Relaxed structures from a DFT study of the Σ3 (11-1)/(-1-15)[1-10] asymmetric tilt grain boundary in bcc Mo

They can include metastable forms and reference structures, such as a clean host or a free molecule. Learned potentials proposed many of the starting structures, and made any amorphous part.

One form of the boundary (Mo90), relaxed in r2SCAN:
90
Lattice="4.4559 0 0 2.2279 11.5767 -0.0005 2.2279 3.6299 27.4962" pbc="T T T"
Mo 0 0 0
Mo 2.228 3.859 0.004
Mo 2.228 1.293 0.918
Mo 4.456 5.148 0.917
Mo 2.228 8.999 0.904
Mo 4.456 2.575 1.828
Mo 2.228 6.42 1.82
Mo 4.456 10.3 1.81
Mo 2.228 3.853 2.742
Mo 4.456 7.719 2.726
Mo 6.684 11.584 2.716
Mo 2.228 9.004 3.584
Mo 2.228 1.29 3.652
Mo 4.456 5.141 3.653
Mo 2.228 6.432 4.537
Mo 4.456 10.311 4.537
Mo 4.456 2.57 4.556
Mo 4.456 7.709 5.437
Mo 6.684 11.628 5.441
Mo 2.228 3.834 5.483
Mo 2.228 9.225 6.223
Mo 2.228 1.23 6.361
Mo 4.456 5.081 6.405
Mo 2.228 6.945 7.193
Mo 4.456 2.496 7.337
Mo 4.456 9.291 7.695
Mo 2.228 4.54 8.1
Mo 6.684 11.496 8.23
Mo 4.456 6.732 8.641
Mo 2.228 2.049 8.949
Mo 2.228 8.891 9.183
Mo 4.456 4.173 9.549
Mo 4.456 11.052 9.713
Mo 2.228 6.306 10.162
Mo 4.456 1.597 10.388
Mo 4.456 8.464 10.707
Mo 2.228 3.729 11.07
Mo 6.684 10.606 11.281
Mo 4.456 5.881 11.656
Mo 4.456 12.741 11.916
Mo 2.228 8.038 12.226
Mo 4.456 3.307 12.553
Mo 4.456 10.188 12.785
Mo 2.228 5.455 13.17
Mo 6.684 12.32 13.421
Mo 4.456 7.603 13.748
Mo 2.228 2.885 14.075
Mo 6.684 9.75 14.326
Mo 4.456 5.017 14.711
Mo 4.456 11.899 14.944
Mo 6.684 7.167 15.27
Mo 4.456 2.464 15.581
Mo 4.456 9.325 15.84
Mo 2.228 4.599 16.216
Mo 6.684 11.476 16.426
Mo 4.456 6.741 16.79
Mo 4.456 13.609 17.108
Mo 6.684 8.899 17.335
Mo 4.456 4.153 17.783
Mo 4.456 11.033 17.947
Mo 6.684 6.314 18.313
Mo 6.684 13.156 18.548
Mo 4.456 8.473 18.856
Mo 2.228 3.709 19.266
Mo 6.684 10.665 19.396
Mo 4.456 5.915 19.802
Mo 4.456 12.709 20.159
Mo 6.684 8.26 20.303
Mo 4.456 10.125 21.091
Mo 6.684 13.976 21.135
Mo 6.684 5.981 21.274
Mo 6.684 11.372 22.013
Mo 2.228 3.578 22.055
Mo 4.456 7.497 22.059
Mo 4.456 12.636 22.941
Mo 4.456 4.894 22.959
Mo 6.684 8.773 22.959
Mo 4.456 10.064 23.844
Mo 6.684 13.915 23.844
Mo 6.684 6.201 23.913
Mo 2.228 3.622 24.78
Mo 4.456 7.487 24.77
Mo 6.684 11.353 24.754
Mo 4.456 4.906 25.686
Mo 6.684 8.785 25.676
Mo 4.456 12.631 25.668
Mo 6.684 6.206 26.592
Mo 4.456 10.057 26.579
Mo 6.684 13.912 26.578
Mo 6.684 11.347 27.492

One form of the boundary (Mo176), relaxed in r2SCAN:
176
Lattice="8.9117 0 -0.0018 2.2279 11.5767 0.0044 -2.2268 -2.4207 26.8905" pbc="T T T"
Mo 3.345 0.638 0.457
Mo 7.795 0.642 0.454
Mo 1.113 4.507 0.452
Mo 5.57 4.507 0.456
Mo 3.348 8.363 0.463
Mo 7.791 8.36 0.462
Mo 1.116 1.934 1.351
Mo 5.568 1.935 1.372
Mo 3.345 5.792 1.373
Mo 7.794 5.789 1.369
Mo 5.574 9.641 1.371
Mo 10.022 9.639 1.373
Mo 3.354 3.225 2.266
Mo 7.785 3.22 2.266
Mo 5.568 7.068 2.29
Mo 10.027 7.073 2.284
Mo 3.34 10.929 2.271
Mo 7.799 10.923 2.284
Mo 3.354 0.647 3.16
Mo 7.786 0.648 3.159
Mo 1.115 4.515 3.172
Mo 5.568 4.502 3.195
Mo 7.79 8.337 3.201
Mo 3.349 8.352 3.198
Mo 1.115 1.968 4.013
Mo 5.567 1.91 4.144
Mo 3.357 5.787 4.109
Mo 7.783 5.776 4.104
Mo 5.574 9.648 4.089
Mo 10.022 9.645 4.092
Mo 3.341 10.971 4.937
Mo 3.393 3.237 4.976
Mo 7.746 3.234 4.974
Mo 5.567 7.04 5.039
Mo 1.119 7.085 5.017
Mo 7.799 10.898 4.991
Mo 3.334 0.698 5.872
Mo 7.805 0.694 5.867
Mo 1.118 4.592 5.873
Mo 7.79 8.285 5.923
Mo 3.348 8.358 5.908
Mo 5.564 4.426 5.968
Mo 1.112 2.259 6.622
Mo 5.569 9.761 6.792
Mo 10.025 9.755 6.799
Mo 7.761 5.627 6.88
Mo 3.377 5.661 6.87
Mo 5.569 0.523 7.415
Mo 1.114 0.071 7.548
Mo 1.116 7.264 7.728
Mo 5.568 7.292 7.75
Mo 3.435 2.772 7.873
Mo 7.705 2.766 7.877
Mo 7.799 9.529 8.331
Mo 3.339 9.37 8.448
Mo 1.115 4.757 8.595
Mo 5.568 4.849 8.655
Mo 3.37 0.071 8.926
Mo 7.768 0.072 8.924
Mo 7.809 6.973 9.232
Mo 3.33 6.936 9.273
Mo 5.57 2.267 9.422
Mo 1.113 2.209 9.463
Mo 5.59 9.077 9.859
Mo 10.005 9.077 9.855
Mo 7.803 4.389 10.048
Mo 3.335 4.378 10.059
Mo 5.569 -0.331 10.415
Mo 1.113 -0.368 10.462
Mo 1.106 6.495 10.745
Mo 5.576 6.503 10.755
Mo 3.347 1.81 10.961
Mo 7.79 1.812 10.965
Mo 7.798 8.65 11.35
Mo 3.34 8.631 11.389
Mo 1.111 3.935 11.607
Mo 5.57 3.946 11.617
Mo 3.345 -0.774 11.935
Mo 7.792 -0.774 11.933
Mo 3.336 6.066 12.248
Mo 7.801 6.074 12.24
Mo 1.111 1.378 12.503
Mo 5.569 1.389 12.483
Mo 1.111 8.216 12.872
Mo 5.57 8.218 12.878
Mo 3.337 3.519 13.109
Mo 7.799 3.523 13.109
Mo 5.569 -1.199 13.431
Mo 1.111 -1.211 13.455
Mo 1.109 5.644 13.782
Mo 5.57 5.648 13.782
Mo 3.338 0.949 14.013
Mo 7.797 0.952 14.019
Mo 3.339 7.778 14.408
Mo 7.796 7.789 14.388
Mo 5.571 3.101 14.643
Mo 1.107 3.093 14.651
Mo 1.116 9.942 14.958
Mo 5.562 9.941 14.956
Mo 3.338 5.221 15.274
Mo 7.796 5.232 15.284
Mo 1.11 0.517 15.541
Mo 5.568 0.536 15.502
Mo 1.117 7.355 15.926
Mo 5.561 7.357 15.93
Mo 3.332 2.665 16.136
Mo 7.802 2.672 16.146
Mo 7.795 9.535 16.429
Mo 3.338 9.498 16.476
Mo 1.104 4.778 16.843
Mo 5.572 4.789 16.832
Mo -1.097 0.091 17.036
Mo 3.318 0.09 17.032
Mo 7.795 6.958 17.428
Mo 3.337 6.9 17.469
Mo 5.578 2.232 17.618
Mo 1.099 2.194 17.659
Mo 1.14 9.095 17.967
Mo 5.537 9.096 17.965
Mo 3.339 4.318 18.236
Mo 7.793 4.411 18.296
Mo 5.569 -0.203 18.443
Mo 1.109 -0.361 18.56
Mo 1.203 6.401 19.014
Mo 5.473 6.395 19.019
Mo 3.339 1.875 19.141
Mo 7.791 1.904 19.163
Mo 7.793 9.096 19.343
Mo 3.339 8.644 19.476
Mo 1.147 3.54 20.011
Mo 5.531 3.507 20.021
Mo -1.118 -0.588 20.092
Mo 3.338 -0.594 20.099
Mo 7.795 6.908 20.269
Mo 3.343 4.741 20.923
Mo 5.56 0.809 20.983
Mo 1.117 0.883 20.968
Mo 7.789 4.575 21.018
Mo 1.102 8.473 21.024
Mo 5.573 8.469 21.019
Mo 1.109 -1.73 21.9
Mo 3.341 2.127 21.852
Mo 7.789 2.083 21.874
Mo 1.162 5.933 21.917
Mo 5.515 5.93 21.915
Mo 5.566 -1.803 21.954
Mo 3.34 7.257 22.747
Mo -1.114 -0.478 22.799
Mo 3.334 -0.48 22.802
Mo 1.125 3.391 22.787
Mo 5.551 3.38 22.782
Mo 7.793 7.199 22.878
Mo 1.117 0.83 23.69
Mo 5.559 0.815 23.693
Mo 3.339 4.665 23.696
Mo 7.793 4.652 23.719
Mo 1.122 8.52 23.732
Mo 5.554 8.52 23.731
Mo 1.109 -1.756 24.607
Mo 5.567 -1.761 24.62
Mo -1.119 2.094 24.607
Mo 3.339 2.099 24.601
Mo 1.123 5.947 24.625
Mo 5.553 5.942 24.625
Mo -1.114 -0.472 25.518
Mo 3.334 -0.474 25.52
Mo 1.113 3.378 25.522
Mo 5.562 3.375 25.518
Mo 3.34 7.232 25.52
Mo 7.792 7.233 25.54
Mo 1.116 0.807 26.429
Mo 5.56 0.804 26.428
Mo 3.337 4.66 26.435
Mo 7.794 4.66 26.439
Mo 1.113 8.525 26.437
Mo 5.563 8.529 26.434
